Relaxed surfaces of NiSi (Pnma)

Miller indices refer to the conventional cell with roughly a = 5.2 Å, b = 3.3 Å, c = 5.6 Å. A slab's termination, or an adsorbate's site, needn't be the most stable one. Unless it was free, the lattice is the bulk crystal's, which may come from another functional.

A (011) slab with NH3 added as an adsorbate (H3NNi12Si12), relaxed in r2SCAN with the first 14 atoms held:
28
Lattice="5.1041 0 0 0 6.4918 0 0 0 21.6424" pbc="T T F"
Si 3.422 0.636 5.895
Si 4.234 3.882 5.895
Ni 0.001 1.934 6.668
Ni 2.551 5.18 6.668
Ni 2.619 2.566 6.887
Ni 5.037 5.812 6.887
Si 1.618 0.631 7.606
Si 0.934 3.876 7.606
Si 4.156 2.399 8.647
Si 3.5 5.644 8.647
Ni 0.038 0.476 9.424
Ni 2.514 3.721 9.424
Ni 2.59 1.037 9.718
Ni 5.066 4.283 9.718
Si 0.963 2.371 10.474
Si 1.618 5.602 10.479
Si 4.137 0.899 11.536
Si 3.428 4.116 11.566
Ni 0.05 5.429 12.168
Ni 2.472 2.196 12.342
Ni 0.004 2.85 12.423
Ni 2.548 6.057 12.49
Si 0.865 0.845 13.154
Si 1.633 4.148 13.348
H 4.114 0.709 14.699
N 0.016 0.735 14.904
H 0.279 6.361 15.374
H 0.22 1.545 15.485

A (011) slab with NH3 added as an adsorbate (H3NNi12Si12), relaxed in r2SCAN with the first 14 atoms held:
28
Lattice="5.1041 0 0 0 6.4918 0 0 0 21.6424" pbc="T T F"
Si 3.422 0.636 5.895
Si 4.234 3.882 5.895
Ni 0.001 1.934 6.668
Ni 2.551 5.18 6.668
Ni 2.619 2.566 6.887
Ni 5.037 5.812 6.887
Si 1.618 0.631 7.606
Si 0.934 3.876 7.606
Si 4.156 2.399 8.647
Si 3.5 5.644 8.647
Ni 0.038 0.476 9.424
Ni 2.514 3.721 9.424
Ni 2.59 1.037 9.718
Ni 5.066 4.283 9.718
Si 1.629 5.597 10.461
Si 0.931 2.376 10.568
Si 4.214 0.863 11.547
Si 3.542 4.037 11.507
Ni 2.478 2.125 12.243
Ni 0.106 5.38 12.17
Ni 2.638 6.014 12.409
Ni 5.101 2.738 12.675
Si 1.748 4.108 13.195
Si 0.966 0.706 13.257
N 4.411 2.866 14.664
H 3.895 3.739 14.767
H 3.766 2.104 14.851
H 0.054 2.837 15.35
